Relaxed structures from a DFT study of Si on C's site at the antiphase boundary on (110) in SiC (F-43m)

They can include metastable forms and reference structures, such as a clean host or a free molecule. Learned potentials proposed many of the starting structures, and made any amorphous part.

A guest at one site (C175Si177), relaxed in r2SCAN:
352
Lattice="6.1609 -8.7129 0 6.1609 8.7129 0 0 0 34.0665" pbc="T T T"
Si 4.621 -6.325 0.649
Si 7.7 -6.325 0.649
C 6.161 -5.238 0.64
Si 4.62 -1.968 0.65
Si 7.702 -1.968 0.65
Si 1.54 -1.971 0.658
Si 10.782 -1.971 0.658
C 3.079 -0.88 0.66
C 6.161 -0.879 0.662
C 9.242 -0.88 0.66
Si 4.62 2.388 0.658
Si 7.701 2.388 0.658
C 3.08 3.476 0.663
C 6.161 3.476 0.666
C 9.241 3.476 0.663
C 6.161 7.832 0.664
Si 6.161 -8.499 2.205
Si 3.08 -4.147 2.207
Si 6.161 -4.148 2.171
Si 9.241 -4.147 2.207
C 4.622 -3.06 2.178
C 7.7 -3.06 2.178
Si 3.076 0.217 2.199
Si 6.161 0.216 2.204
Si 9.245 0.217 2.199
C 1.538 1.303 2.182
C 4.619 1.301 2.192
C 7.702 1.301 2.192
C 10.783 1.303 2.182
Si 6.161 4.565 2.211
C 4.621 5.652 2.192
C 7.7 5.652 2.192
Si 4.617 -6.328 3.718
Si 7.704 -6.328 3.718
C 6.161 -5.239 3.712
Si 1.538 -1.968 3.721
Si 4.609 -1.952 3.696
Si 7.712 -1.952 3.696
Si 10.784 -1.968 3.721
C 3.079 -0.883 3.737
C 9.242 -0.883 3.737
Si 4.621 2.384 3.731
Si 7.7 2.384 3.731
C 6.161 -0.879 3.752
C 3.081 3.474 3.764
C 6.161 3.472 3.767
C 9.24 3.474 3.764
C 6.161 7.832 3.755
Si 6.161 -4.039 5.168
C 4.591 -3.019 5.205
C 7.73 -3.019 5.205
C 1.568 1.248 5.199
C 10.753 1.248 5.199
C 4.623 1.289 5.247
C 7.698 1.289 5.247
C 4.626 5.66 5.24
C 7.696 5.66 5.24
Si 6.161 -8.505 5.314
Si 3.072 -4.135 5.312
Si 9.249 -4.135 5.312
Si 3.097 0.18 5.302
Si 6.161 0.203 5.317
Si 9.224 0.18 5.302
Si 6.161 4.571 5.32
Si 1.537 -1.986 6.776
Si 4.627 -1.999 6.774
Si 7.694 -1.999 6.774
Si 10.784 -1.986 6.776
Si 1.773 2.23 6.759
Si 10.549 2.23 6.759
Si 4.652 2.372 6.779
Si 7.669 2.372 6.779
C 3.087 -0.907 6.916
C 6.161 -0.898 6.904
C 9.234 -0.907 6.916
C 3.16 3.49 6.899
C 6.161 3.469 6.904
C 9.161 3.49 6.899
C 6.161 7.828 6.902
Si 6.161 -5.243 7.047
C 3.101 -0.247 8.427
C 6.161 -0.215 8.399
C 9.22 -0.247 8.427
C 6.161 4.148 8.396
C 3.084 4.153 8.397
C 9.238 4.153 8.397
C 6.161 8.531 8.381
Si 1.58 0.86 8.546
Si 4.621 0.876 8.531
Si 7.701 0.876 8.531
Si 10.742 0.86 8.546
Si 4.625 5.248 8.529
Si 7.697 5.248 8.529
Si 4.607 -3.443 8.583
Si 7.715 -3.443 8.583
C 6.161 -4.447 8.689
Si 3.08 -1.309 10.008
Si 6.161 -1.304 9.997
Si 9.241 -1.309 10.008
Si 6.161 3.048 9.98
Si 3.083 3.051 9.981
Si 9.239 3.051 9.981
Si 6.161 7.417 9.98
Si 6.161 -5.656 10.087
C 4.607 -2.37 10.099
C 7.715 -2.37 10.099
C 1.54 1.971 10.059
C 4.621 1.965 10.055
C 7.701 1.965 10.055
C 10.781 1.971 10.059
C 4.626 6.329 10.057
C 7.695 6.329 10.057
C 3.075 -0.201 11.548
C 6.161 -0.204 11.544
C 9.246 -0.201 11.548
C 3.082 4.148 11.537
C 6.161 4.145 11.534
C 9.24 4.148 11.537
C 6.161 8.509 11.537
C 6.161 -4.567 11.616
Si 4.621 -3.478 11.598
Si 7.701 -3.478 11.598
Si 1.54 0.883 11.58
Si 4.619 0.881 11.575
Si 7.702 0.881 11.575
Si 10.781 0.883 11.58
Si 4.623 5.236 11.571
Si 7.698 5.236 11.571
Si 6.161 -5.656 13.134
C 4.619 -2.383 13.121
C 7.702 -2.383 13.121
Si 3.079 -1.297 13.097
Si 6.161 -1.297 13.097
Si 9.242 -1.297 13.097
C 1.54 1.97 13.116
C 4.62 1.97 13.108
C 7.701 1.97 13.108
C 10.781 1.97 13.116
Si 3.081 3.057 13.093
Si 6.161 3.057 13.089
Si 9.241 3.057 13.093
C 4.621 6.326 13.105
C 7.701 6.326 13.105
Si 6.161 7.414 13.09
C 3.08 -0.207 14.64
C 6.161 -0.205 14.638
C 9.241 -0.207 14.64
Si 1.541 0.881 14.646
Si 4.62 0.883 14.642
Si 7.701 0.883 14.642
Si 10.78 0.881 14.646
C 3.08 4.15 14.636
C 6.161 4.149 14.632
C 9.241 4.15 14.636
Si 4.621 5.239 14.64
Si 7.701 5.239 14.64
C 6.161 8.505 14.634
C 6.161 -4.561 14.663
Si 4.62 -3.473 14.653
Si 7.701 -3.473 14.653
Si 6.161 -5.653 16.193
C 4.62 -2.383 16.185
C 7.701 -2.383 16.185
Si 3.08 -1.297 16.181
Si 6.161 -1.296 16.181
Si 9.241 -1.297 16.181
C 1.54 1.971 16.182
C 4.62 1.972 16.178
C 7.701 1.972 16.178
C 10.782 1.971 16.182
Si 3.08 3.06 16.179
Si 6.161 3.06 16.176
Si 9.241 3.06 16.179
C 4.62 6.327 16.177
C 7.701 6.327 16.177
Si 6.161 7.415 16.177
C 6.161 -4.562 17.731
Si 4.621 -3.473 17.718
Si 7.701 -3.473 17.718
C 3.08 -0.206 17.722
C 6.161 -0.205 17.722
C 9.241 -0.206 17.722
Si 1.54 0.883 17.716
Si 4.62 0.884 17.714
Si 7.701 0.884 17.714
Si 10.781 0.883 17.716
C 3.08 4.151 17.721
C 6.161 4.151 17.719
C 9.241 4.151 17.721
Si 4.62 5.24 17.713
Si 7.701 5.24 17.713
C 6.161 8.506 17.72
C 4.62 -2.384 19.249
C 7.701 -2.384 19.249
C 1.54 1.972 19.248
C 4.62 1.973 19.246
C 7.701 1.973 19.246
C 10.781 1.972 19.248
C 4.62 6.328 19.245
C 7.701 6.328 19.245
Si 6.161 -5.654 19.268
Si 3.08 -1.297 19.264
Si 6.161 -1.296 19.264
Si 9.241 -1.297 19.264
Si 3.08 3.059 19.263
Si 6.161 3.06 19.262
Si 9.241 3.059 19.263
Si 6.161 7.415 19.262
C 6.161 -4.559 20.817
Si 4.62 -3.473 20.779
Si 7.701 -3.473 20.779
C 3.08 -0.203 20.814
C 6.161 -0.203 20.814
C 9.241 -0.203 20.814
Si 1.54 0.883 20.778
Si 4.62 0.883 20.777
Si 7.701 0.883 20.777
Si 10.781 0.883 20.778
C 3.08 4.153 20.813
C 6.161 4.153 20.812
C 9.241 4.153 20.813
Si 4.62 5.24 20.777
Si 7.701 5.24 20.777
C 6.161 8.509 20.813
C 4.62 -2.38 22.289
C 7.701 -2.38 22.289
C 1.54 1.976 22.289
C 4.62 1.976 22.288
C 7.701 1.976 22.288
C 10.781 1.976 22.289
C 4.62 6.332 22.288
C 7.701 6.332 22.288
Si 6.161 -5.656 22.365
Si 3.08 -1.3 22.363
Si 6.161 -1.299 22.363
Si 9.241 -1.3 22.363
Si 3.08 3.057 22.363
Si 6.161 3.057 22.362
Si 9.241 3.057 22.363
Si 6.161 7.413 22.363
Si 4.62 -3.463 23.811
Si 7.701 -3.463 23.811
Si 1.54 0.894 23.811
Si 4.62 0.894 23.811
Si 7.701 0.894 23.811
Si 10.781 0.894 23.811
Si 4.62 5.25 23.811
Si 7.701 5.25 23.811
C 6.161 -4.556 23.941
C 3.08 -0.199 23.941
C 6.161 -0.199 23.941
C 9.241 -0.199 23.941
C 3.08 4.157 23.941
C 6.161 4.157 23.94
C 9.241 4.157 23.941
C 6.161 8.513 23.941
C 6.161 -5.244 25.425
C 3.08 -0.887 25.425
C 6.161 -0.887 25.425
C 9.241 -0.887 25.425
C 3.08 3.469 25.425
C 6.161 3.469 25.425
C 9.241 3.469 25.425
C 6.161 7.825 25.425
Si 4.62 -6.337 25.554
Si 7.701 -6.337 25.554
Si 1.54 -1.981 25.555
Si 4.62 -1.98 25.554
Si 7.701 -1.98 25.554
Si 10.781 -1.981 25.555
Si 4.62 2.376 25.555
Si 7.701 2.376 25.555
Si 6.161 -8.5 27.002
Si 3.08 -4.143 27.003
Si 6.161 -4.143 27.001
Si 9.241 -4.143 27.003
Si 3.08 0.213 27.002
Si 6.161 0.213 27.003
Si 9.241 0.213 27.002
Si 6.161 4.569 27.003
C 4.62 -3.062 27.076
C 7.701 -3.062 27.076
C 1.54 1.294 27.076
C 4.62 1.294 27.077
C 7.701 1.294 27.077
C 10.781 1.294 27.076
C 4.62 5.65 27.077
C 7.701 5.65 27.077
C 6.161 -5.24 28.55
Si 4.62 -6.326 28.587
Si 7.701 -6.326 28.587
Si 1.54 -1.97 28.588
Si 4.62 -1.97 28.587
Si 7.701 -1.97 28.587
Si 10.781 -1.97 28.588
C 3.08 -0.884 28.552
C 6.161 -0.883 28.552
C 9.241 -0.884 28.552
Si 4.62 2.387 28.588
Si 7.701 2.387 28.588
C 3.08 3.473 28.552
C 6.161 3.473 28.553
C 9.241 3.473 28.552
C 6.161 7.829 28.552
Si 6.161 -8.503 30.102
Si 3.08 -4.146 30.102
Si 6.161 -4.146 30.098
Si 9.241 -4.146 30.102
C 4.62 -3.059 30.117
C 7.701 -3.059 30.117
Si 3.08 0.21 30.102
Si 6.161 0.211 30.102
Si 9.241 0.21 30.102
C 1.54 1.297 30.118
C 4.62 1.298 30.12
C 7.701 1.298 30.12
C 10.781 1.297 30.118
Si 6.161 4.566 30.104
C 4.62 5.654 30.12
C 7.701 5.654 30.12
Si 4.621 -6.327 31.649
Si 7.701 -6.327 31.649
C 6.161 -5.238 31.637
Si 4.62 -1.969 31.648
Si 7.701 -1.969 31.648
C 3.08 -0.881 31.643
C 6.161 -0.88 31.644
C 9.241 -0.881 31.643
C 3.08 3.475 31.645
C 6.161 3.475 31.646
C 9.241 3.475 31.645
C 6.161 7.831 31.644
Si 1.54 -1.97 31.652
Si 10.781 -1.97 31.652
Si 4.62 2.386 31.652
Si 7.701 2.386 31.652
Si 6.161 -8.504 33.186
Si 3.08 -4.146 33.186
Si 6.161 -4.145 33.174
Si 9.241 -4.146 33.186
C 4.62 -3.057 33.182
C 7.701 -3.057 33.182
Si 3.08 0.21 33.184
Si 6.161 0.211 33.186
Si 9.241 0.21 33.184
C 1.54 1.297 33.183
C 4.62 1.298 33.188
C 7.701 1.298 33.188
C 10.781 1.297 33.183
Si 6.161 4.566 33.189
C 4.62 5.654 33.188
C 7.701 5.654 33.188

A guest at one site (C175Si177), relaxed in r2SCAN:
352
Lattice="6.1609 -8.7129 0 6.1609 8.7129 0 0 0 34.0665" pbc="T T T"
Si 7.701 -6.333 0.603
C 6.162 -5.242 0.649
Si 4.616 -1.967 0.647
Si 10.786 -1.967 0.647
C 3.079 3.471 0.649
Si 4.621 -6.331 0.656
Si 1.54 -1.972 0.656
Si 7.701 -1.969 0.654
C 3.078 -0.88 0.655
C 6.16 -0.881 0.664
C 9.242 -0.881 0.664
Si 4.62 2.382 0.656
Si 7.701 2.381 0.661
C 6.161 3.47 0.665
C 9.241 3.47 0.665
C 6.163 7.832 0.655
C 1.54 1.294 2.112
Si 6.157 -8.508 2.203
Si 3.08 -4.15 2.207
Si 6.146 -4.132 2.18
Si 9.256 -4.132 2.18
C 4.619 -3.063 2.166
C 7.701 -3.061 2.185
Si 3.085 0.205 2.203
Si 6.162 0.204 2.214
Si 9.24 0.204 2.214
C 4.621 1.295 2.196
C 7.701 1.295 2.199
C 10.781 1.295 2.196
Si 6.162 4.562 2.207
C 7.701 5.65 2.191
C 4.623 5.65 2.166
Si 7.701 -6.196 3.528
Si 4.615 -6.331 3.73
C 6.126 -5.195 3.731
Si 1.54 -1.983 3.731
Si 4.64 -2.003 3.707
Si 7.701 -1.982 3.728
Si 10.763 -2.003 3.707
C 3.116 -0.935 3.731
Si 4.627 2.382 3.73
Si 7.701 2.385 3.734
C 3.115 3.518 3.731
C 6.126 7.778 3.731
C 6.167 -0.894 3.766
C 9.236 -0.894 3.766
C 6.163 3.474 3.768
C 9.239 3.474 3.768
C 4.623 -3.068 5.247
C 4.618 5.645 5.247
Si 3.082 -4.148 5.327
Si 6.16 -4.144 5.329
Si 9.242 -4.144 5.329
C 7.701 -3.068 5.252
Si 3.297 0.045 5.347
Si 12.105 0.045 5.347
Si 6.195 0.207 5.326
Si 9.207 0.207 5.326
Si 1.54 1.271 5.275
C 4.691 1.293 5.254
C 7.701 1.296 5.252
C 10.711 1.293 5.254
Si 6.16 4.565 5.327
C 7.701 5.647 5.252
Si 4.619 -6.339 6.79
Si 1.54 -2 6.788
Si 4.661 -2.035 6.807
Si 7.701 -1.994 6.787
Si 10.741 -2.035 6.807
Si 4.622 2.374 6.79
Si 7.701 2.374 6.783
C 6.169 -0.897 6.913
C 9.234 -0.897 6.913
C 6.162 3.468 6.916
C 9.24 3.468 6.916
Si 7.701 -6.17 6.99
C 6.128 -5.187 6.969
C 3.126 -0.973 6.964
C 3.113 3.526 6.969
C 6.115 7.739 6.965
C 3.084 -0.208 8.403
C 6.162 -0.205 8.401
C 9.24 -0.205 8.401
C 6.159 4.155 8.407
C 9.243 4.155 8.407
C 6.158 8.505 8.403
C 6.153 -4.533 8.462
Si 4.62 0.888 8.533
Si 7.701 0.89 8.531
Si 10.782 0.888 8.533
C 3.088 4.18 8.462
Si 7.701 5.246 8.537
Si 4.625 -3.468 8.566
Si 7.701 -3.445 8.567
Si 1.54 0.897 8.556
Si 4.617 5.245 8.566
Si 6.163 -5.662 10.011
Si 3.076 -1.293 9.998
Si 6.158 -1.294 9.992
Si 9.245 -1.294 9.992
Si 3.078 3.051 10.011
Si 6.16 3.053 9.985
Si 9.242 3.053 9.985
Si 6.165 7.42 9.998
C 4.613 -2.369 10.073
C 7.701 -2.367 10.079
C 1.54 1.961 10.099
C 4.62 1.97 10.061
C 7.701 1.972 10.057
C 10.783 1.97 10.061
C 4.628 6.344 10.073
C 7.701 6.333 10.062
C 6.16 -0.199 11.543
C 9.242 -0.199 11.543
C 6.161 4.152 11.537
C 9.242 4.152 11.537
C 6.161 -4.557 11.551
Si 4.619 -3.47 11.581
Si 7.701 -3.47 11.585
C 3.079 -0.203 11.551
Si 1.54 0.881 11.6
Si 4.619 0.884 11.579
Si 7.701 0.885 11.575
Si 10.783 0.884 11.579
C 3.081 4.156 11.551
Si 4.623 5.243 11.581
Si 7.701 5.24 11.574
C 6.162 8.51 11.551
Si 6.161 -5.65 13.101
C 4.621 -2.383 13.113
C 7.701 -2.381 13.114
Si 3.081 -1.297 13.097
Si 6.161 -1.294 13.094
Si 9.242 -1.294 13.094
C 1.54 1.976 13.124
C 4.62 1.975 13.109
C 7.701 1.974 13.107
C 10.782 1.975 13.109
Si 3.08 3.062 13.101
Si 6.161 3.061 13.091
Si 9.242 3.061 13.091
C 4.62 6.33 13.113
C 7.701 6.328 13.108
Si 6.161 7.416 13.097
C 6.161 -4.559 14.64
Si 4.621 -3.471 14.644
Si 7.701 -3.47 14.646
C 3.08 -0.204 14.638
C 6.161 -0.203 14.635
C 9.242 -0.203 14.635
Si 1.54 0.885 14.65
Si 4.62 0.885 14.642
Si 7.701 0.886 14.64
Si 10.782 0.885 14.642
C 3.08 4.154 14.64
C 6.161 4.152 14.634
C 9.242 4.152 14.634
Si 4.62 5.242 14.644
Si 7.701 5.241 14.641
C 6.161 8.509 14.638
Si 6.161 -5.651 16.18
C 4.621 -2.382 16.178
C 7.701 -2.381 16.179
Si 3.08 -1.295 16.179
Si 6.161 -1.294 16.178
Si 9.242 -1.294 16.178
C 1.54 1.974 16.183
C 4.62 1.974 16.177
C 7.701 1.974 16.176
C 10.782 1.974 16.177
Si 3.08 3.062 16.18
Si 6.161 3.062 16.176
Si 9.242 3.062 16.176
C 4.621 6.331 16.178
C 7.701 6.33 16.177
Si 6.161 7.418 16.179
C 6.161 -4.56 17.721
Si 4.621 -3.471 17.713
Si 7.701 -3.471 17.714
C 3.08 -0.204 17.72
C 6.161 -0.203 17.719
C 9.242 -0.203 17.719
Si 1.54 0.885 17.715
Si 4.621 0.885 17.712
Si 7.701 0.886 17.712
Si 10.782 0.885 17.712
C 3.08 4.153 17.721
C 6.161 4.153 17.719
C 9.242 4.153 17.719
Si 4.621 5.242 17.713
Si 7.701 5.241 17.712
C 6.161 8.509 17.72
C 4.621 -2.382 19.245
C 7.701 -2.382 19.245
C 1.54 1.974 19.246
C 4.621 1.974 19.244
C 7.701 1.974 19.244
C 10.782 1.974 19.244
C 4.621 6.33 19.245
C 7.701 6.33 19.244
Si 6.161 -5.652 19.262
Si 3.081 -1.296 19.261
Si 6.161 -1.295 19.261
Si 9.242 -1.295 19.261
Si 3.08 3.061 19.262
Si 6.161 3.061 19.26
Si 9.242 3.061 19.26
Si 6.161 7.417 19.261
C 6.161 -4.558 20.811
Si 4.621 -3.472 20.775
Si 7.701 -3.472 20.775
C 3.08 -0.202 20.811
C 6.161 -0.202 20.811
C 9.241 -0.202 20.811
Si 1.54 0.884 20.776
Si 4.621 0.884 20.775
Si 7.701 0.885 20.775
Si 10.782 0.884 20.775
C 3.08 4.155 20.811
C 6.161 4.154 20.811
C 9.242 4.154 20.811
Si 4.621 5.241 20.775
Si 7.701 5.241 20.775
C 6.161 8.511 20.811
C 4.621 -2.38 22.286
C 7.701 -2.38 22.286
C 1.54 1.977 22.286
C 4.621 1.977 22.286
C 7.701 1.977 22.286
C 10.782 1.976 22.286
C 4.621 6.333 22.286
C 7.701 6.333 22.286
Si 6.161 -5.655 22.36
Si 3.08 -1.299 22.36
Si 6.161 -1.299 22.36
Si 9.242 -1.299 22.36
Si 3.08 3.058 22.36
Si 6.161 3.057 22.36
Si 9.242 3.057 22.36
Si 6.161 7.414 22.36
Si 4.621 -3.462 23.808
Si 7.701 -3.462 23.808
Si 1.54 0.894 23.807
Si 4.621 0.894 23.808
Si 7.701 0.894 23.808
Si 10.782 0.894 23.808
Si 4.621 5.25 23.808
Si 7.701 5.25 23.808
C 6.161 -4.555 23.937
C 3.08 -0.199 23.937
C 6.161 -0.199 23.938
C 9.241 -0.199 23.938
C 3.08 4.157 23.937
C 6.161 4.157 23.938
C 9.242 4.157 23.938
C 6.161 8.513 23.938
C 6.161 -5.244 25.421
C 3.081 -0.888 25.421
C 6.161 -0.887 25.422
C 9.241 -0.887 25.422
C 3.08 3.469 25.421
C 6.161 3.469 25.422
C 9.241 3.469 25.422
C 6.161 7.825 25.421
Si 7.701 -6.337 25.549
Si 4.621 -6.337 25.552
Si 1.54 -1.981 25.552
Si 4.621 -1.981 25.551
Si 7.701 -1.98 25.552
Si 10.782 -1.981 25.551
Si 4.621 2.376 25.552
Si 7.701 2.376 25.553
Si 6.161 -8.501 26.998
Si 3.081 -4.145 27
Si 6.161 -4.144 26.998
Si 9.241 -4.144 26.998
Si 3.08 0.212 26.998
Si 6.161 0.212 27
Si 9.241 0.212 27
Si 6.161 4.568 27
C 4.621 -3.063 27.073
C 7.701 -3.063 27.074
C 1.54 1.293 27.069
C 4.621 1.293 27.074
C 7.701 1.293 27.075
C 10.782 1.293 27.074
C 4.621 5.65 27.073
C 7.701 5.649 27.074
C 6.161 -5.241 28.547
C 3.08 -0.885 28.547
C 6.161 -0.884 28.55
C 9.242 -0.884 28.55
C 3.08 3.472 28.547
C 6.161 7.827 28.547
Si 4.621 -6.328 28.585
Si 7.701 -6.327 28.578
Si 1.54 -1.972 28.585
Si 4.621 -1.971 28.584
Si 7.701 -1.97 28.585
Si 10.782 -1.971 28.584
Si 4.62 2.385 28.585
Si 7.701 2.385 28.587
C 6.161 3.471 28.55
C 9.242 3.471 28.55
Si 6.161 -8.505 30.096
Si 3.081 -4.148 30.101
Si 6.161 -4.147 30.096
Si 9.242 -4.147 30.096
C 4.621 -3.061 30.114
C 7.701 -3.06 30.116
Si 3.08 0.208 30.096
Si 6.161 0.209 30.101
Si 9.242 0.209 30.101
C 1.54 1.295 30.104
C 4.62 1.296 30.117
C 7.701 1.296 30.119
C 10.782 1.296 30.117
Si 6.161 4.564 30.101
C 4.621 5.652 30.114
C 7.701 5.651 30.117
Si 4.621 -6.328 31.649
Si 7.701 -6.327 31.629
C 6.161 -5.238 31.636
Si 1.54 -1.974 31.649
Si 4.62 -1.973 31.646
Si 7.701 -1.971 31.648
Si 10.782 -1.973 31.646
C 3.081 -0.885 31.638
C 6.161 -0.883 31.643
C 9.242 -0.883 31.643
Si 4.62 2.384 31.649
C 3.081 3.475 31.636
C 6.161 3.473 31.644
C 9.241 3.473 31.644
C 6.161 7.828 31.638
Si 7.701 2.384 31.652
C 1.54 1.294 33.149
Si 6.162 -8.506 33.177
Si 3.08 -4.15 33.187
Si 6.16 -4.147 33.178
Si 9.242 -4.147 33.178
C 4.62 -3.06 33.181
C 7.701 -3.059 33.184
Si 3.079 0.207 33.177
Si 6.161 0.208 33.187
Si 9.242 0.208 33.187
C 4.62 1.295 33.186
C 7.701 1.295 33.189
C 10.782 1.295 33.186
Si 6.161 4.563 33.187
C 4.622 5.653 33.181
C 7.701 5.651 33.187
